Relaxed surfaces of NiCuZn2 (P4/mmm)

Miller indices refer to the conventional cell with roughly a = 2.7 Å, c = 6.5 Å. A slab's termination, or an adsorbate's site, needn't be the most stable one. Unless it was free, the lattice is the bulk crystal's, which may come from another functional.

A (102) slab (5 Cu, 5 Ni and 10 Zn atoms), relaxed in r2SCAN:
20
Lattice="2.6711 0 0 0 8.6028 0 0 0 22.5953" pbc="T T F"
Zn 1.336 0.425 6.941
Zn 1.336 4.858 7.032
Cu 0 2.629 7.183
Ni 0 6.951 7.244
Cu 0 0.992 9.199
Ni 0 5.278 9.161
Zn 1.336 7.412 9.206
Zn 1.336 3.198 9.257
Zn 1.336 5.717 11.231
Ni 0 3.627 11.298
Cu 0 7.928 11.298
Zn 1.336 1.536 11.364
Zn 1.336 4.055 13.338
Ni 0 1.975 13.435
Cu 0 6.261 13.397
Zn 1.336 8.444 13.39
Ni 0 0.302 15.352
Cu 0 4.625 15.412
Zn 1.336 2.396 15.564
Zn 1.336 6.828 15.654

A (102) slab with H added as an adsorbate (15 Cu, 1 H, 15 Ni and 30 Zn atoms), relaxed in r2SCAN with the first 36 atoms held:
61
Lattice="8.0132 0 0 0 8.6028 0 0 0 22.5953" pbc="T T F"
Zn 1.336 0.425 5.691
Zn 4.007 0.425 5.691
Zn 6.678 0.425 5.691
Zn 1.336 4.858 5.782
Zn 4.007 4.858 5.782
Zn 6.678 4.858 5.782
Cu 0 2.629 5.933
Cu 2.671 2.629 5.933
Cu 5.342 2.629 5.933
Ni 0 6.951 5.994
Ni 2.671 6.951 5.994
Ni 5.342 6.951 5.994
Cu 0 0.992 7.949
Cu 2.671 0.992 7.949
Cu 5.342 0.992 7.949
Ni 0 5.278 7.911
Ni 2.671 5.278 7.911
Ni 5.342 5.278 7.911
Zn 1.336 3.198 8.007
Zn 4.007 3.198 8.007
Zn 6.678 3.198 8.007
Zn 1.336 7.412 7.956
Zn 4.007 7.412 7.956
Zn 6.678 7.412 7.956
Ni 0 3.627 10.048
Ni 2.671 3.627 10.048
Ni 5.342 3.627 10.048
Zn 1.336 5.717 9.981
Zn 4.007 5.717 9.981
Zn 6.678 5.717 9.981
Cu 0 7.928 10.048
Cu 2.671 7.928 10.048
Cu 5.342 7.928 10.048
Zn 1.336 1.536 10.114
Zn 4.007 1.536 10.114
Zn 6.678 1.536 10.114
Zn 1.336 4.053 12.082
Zn 4.007 4.06 12.086
Zn 6.678 4.06 12.086
Cu 5.342 6.265 12.132
Zn 1.336 8.451 12.133
Ni 2.675 1.976 12.184
Ni 5.342 1.98 12.176
Ni 8.01 1.976 12.184
Cu 0.004 6.266 12.151
Cu 2.667 6.266 12.151
Zn 3.998 8.448 12.152
Zn 6.687 8.448 12.152
Ni 5.342 0.295 14.099
Ni 0.021 0.287 14.15
Ni 2.651 0.287 14.15
Cu 2.677 4.613 14.171
Cu 5.342 4.61 14.158
Cu 8.007 4.613 14.171
Zn 1.336 2.416 14.298
Zn 4.008 2.386 14.306
Zn 6.676 2.386 14.306
Zn 1.336 6.756 14.39
Zn 4.019 6.81 14.392
Zn 6.665 6.81 14.392
H 1.336 0.047 15.111

A (102) slab with H added as an adsorbate (15 Cu, 1 H, 15 Ni and 30 Zn atoms), relaxed in r2SCAN with the first 36 atoms held:
61
Lattice="8.0132 0 0 0 8.6028 0 0 0 22.5953" pbc="T T F"
Zn 1.336 0.425 5.691
Zn 4.007 0.425 5.691
Zn 6.678 0.425 5.691
Zn 1.336 4.858 5.782
Zn 4.007 4.858 5.782
Zn 6.678 4.858 5.782
Cu 0 2.629 5.933
Cu 2.671 2.629 5.933
Cu 5.342 2.629 5.933
Ni 0 6.951 5.994
Ni 2.671 6.951 5.994
Ni 5.342 6.951 5.994
Cu 0 0.992 7.949
Cu 2.671 0.992 7.949
Cu 5.342 0.992 7.949
Ni 0 5.278 7.911
Ni 2.671 5.278 7.911
Ni 5.342 5.278 7.911
Zn 1.336 3.198 8.007
Zn 4.007 3.198 8.007
Zn 6.678 3.198 8.007
Zn 1.336 7.412 7.956
Zn 4.007 7.412 7.956
Zn 6.678 7.412 7.956
Ni 0 3.627 10.048
Ni 2.671 3.627 10.048
Ni 5.342 3.627 10.048
Zn 1.336 5.717 9.981
Zn 4.007 5.717 9.981
Zn 6.678 5.717 9.981
Cu 0 7.928 10.048
Cu 2.671 7.928 10.048
Cu 5.342 7.928 10.048
Zn 1.336 1.536 10.114
Zn 4.007 1.536 10.114
Zn 6.678 1.536 10.114
Zn 1.336 4.052 12.076
Zn 4.007 4.072 12.094
Zn 6.678 4.052 12.076
Cu 2.666 6.273 12.144
Cu 5.347 6.273 12.144
Zn 4.007 8.446 12.123
Zn 1.335 8.454 12.145
Zn 6.679 8.454 12.145
Ni 0 1.966 12.207
Ni 2.675 1.983 12.185
Ni 5.338 1.983 12.185
Cu 0 6.268 12.156
Ni 0 0.291 14.142
Ni 2.71 0.338 14.096
Ni 5.303 0.338 14.096
Cu 0 4.63 14.149
Cu 2.655 4.648 14.168
Cu 5.358 4.648 14.168
Zn 1.337 2.403 14.314
Zn 6.676 2.403 14.314
Zn 4.007 2.451 14.319
Zn 1.375 6.836 14.397
Zn 4.007 6.836 14.41
Zn 6.638 6.836 14.397
H 0 7.919 15.342

A (102) slab with CH3 added as an adsorbate (1 C, 15 Cu, 3 H, 15 Ni and 30 Zn atoms), relaxed in r2SCAN with the first 36 atoms held:
64
Lattice="8.0132 0 0 0 8.6028 0 0 0 22.5953" pbc="T T F"
Zn 1.336 0.425 5.691
Zn 4.007 0.425 5.691
Zn 6.678 0.425 5.691
Zn 1.336 4.858 5.782
Zn 4.007 4.858 5.782
Zn 6.678 4.858 5.782
Cu 0 2.629 5.933
Cu 2.671 2.629 5.933
Cu 5.342 2.629 5.933
Ni 0 6.951 5.994
Ni 2.671 6.951 5.994
Ni 5.342 6.951 5.994
Cu 0 0.992 7.949
Cu 2.671 0.992 7.949
Cu 5.342 0.992 7.949
Ni 0 5.278 7.911
Ni 2.671 5.278 7.911
Ni 5.342 5.278 7.911
Zn 1.336 3.198 8.007
Zn 4.007 3.198 8.007
Zn 6.678 3.198 8.007
Zn 1.336 7.412 7.956
Zn 4.007 7.412 7.956
Zn 6.678 7.412 7.956
Ni 0 3.627 10.048
Ni 2.671 3.627 10.048
Ni 5.342 3.627 10.048
Zn 1.336 5.717 9.981
Zn 4.007 5.717 9.981
Zn 6.678 5.717 9.981
Cu 0 7.928 10.048
Cu 2.671 7.928 10.048
Cu 5.342 7.928 10.048
Zn 1.336 1.536 10.114
Zn 4.007 1.536 10.114
Zn 6.678 1.536 10.114
Zn 1.336 4.083 12.079
Zn 4.014 4.081 12.076
Zn 6.671 4.081 12.076
Cu 2.679 6.286 12.118
Cu 5.342 6.297 12.121
Cu 8.006 6.286 12.118
Ni 2.677 2.009 12.171
Ni 5.342 1.991 12.157
Ni 8.008 2.009 12.171
Zn 1.336 8.493 12.186
Zn 3.977 8.482 12.19
Zn 6.707 8.482 12.19
Ni 5.342 0.29 14.125
Cu 2.696 4.589 14.157
Cu 5.342 4.614 14.163
Cu 7.988 4.589 14.157
Ni 0.053 0.279 14.251
Ni 2.618 0.279 14.251
Zn 1.336 2.433 14.253
Zn 4.024 2.382 14.273
Zn 6.661 2.382 14.273
Zn 1.336 6.699 14.285
Zn 4.015 6.799 14.373
Zn 6.669 6.799 14.373
C 1.336 0.693 15.906
H 0.457 0.147 16.295
H 2.214 0.147 16.295
H 1.336 1.67 16.402

A (102) slab with CH3 added as an adsorbate (1 C, 15 Cu, 3 H, 15 Ni and 30 Zn atoms), relaxed in r2SCAN with the first 36 atoms held:
64
Lattice="8.0132 0 0 0 8.6028 0 0 0 22.5953" pbc="T T F"
Zn 1.336 0.425 5.691
Zn 4.007 0.425 5.691
Zn 6.678 0.425 5.691
Zn 1.336 4.858 5.782
Zn 4.007 4.858 5.782
Zn 6.678 4.858 5.782
Cu 0 2.629 5.933
Cu 2.671 2.629 5.933
Cu 5.342 2.629 5.933
Ni 0 6.951 5.994
Ni 2.671 6.951 5.994
Ni 5.342 6.951 5.994
Cu 0 0.992 7.949
Cu 2.671 0.992 7.949
Cu 5.342 0.992 7.949
Ni 0 5.278 7.911
Ni 2.671 5.278 7.911
Ni 5.342 5.278 7.911
Zn 1.336 3.198 8.007
Zn 4.007 3.198 8.007
Zn 6.678 3.198 8.007
Zn 1.336 7.412 7.956
Zn 4.007 7.412 7.956
Zn 6.678 7.412 7.956
Ni 0 3.627 10.048
Ni 2.671 3.627 10.048
Ni 5.342 3.627 10.048
Zn 1.336 5.717 9.981
Zn 4.007 5.717 9.981
Zn 6.678 5.717 9.981
Cu 0 7.928 10.048
Cu 2.671 7.928 10.048
Cu 5.342 7.928 10.048
Zn 1.336 1.536 10.114
Zn 4.007 1.536 10.114
Zn 6.678 1.536 10.114
Zn 1.335 4.071 12.063
Zn 4.013 4.078 12.079
Zn 6.672 4.078 12.078
Cu 0.001 6.29 12.13
Cu 2.67 6.29 12.13
Cu 5.342 6.29 12.098
Ni 2.682 1.994 12.181
Ni 5.342 1.992 12.169
Ni 8.002 1.993 12.182
Zn 1.336 8.488 12.171
Zn 3.985 8.477 12.182
Zn 6.7 8.476 12.181
Ni 5.344 0.333 14.121
Ni 0.053 0.331 14.225
Ni 2.619 0.332 14.224
Zn 1.336 2.498 14.228
Cu 2.694 4.648 14.155
Cu 5.342 4.634 14.164
Cu 7.991 4.647 14.156
Zn 4.011 2.421 14.295
Zn 6.674 2.421 14.295
Zn 1.336 6.76 14.317
Zn 4.037 6.833 14.343
Zn 6.648 6.832 14.342
C 1.335 8.434 15.855
H 0.449 0.403 16.199
H 2.224 0.4 16.197
H 1.334 7.509 16.444
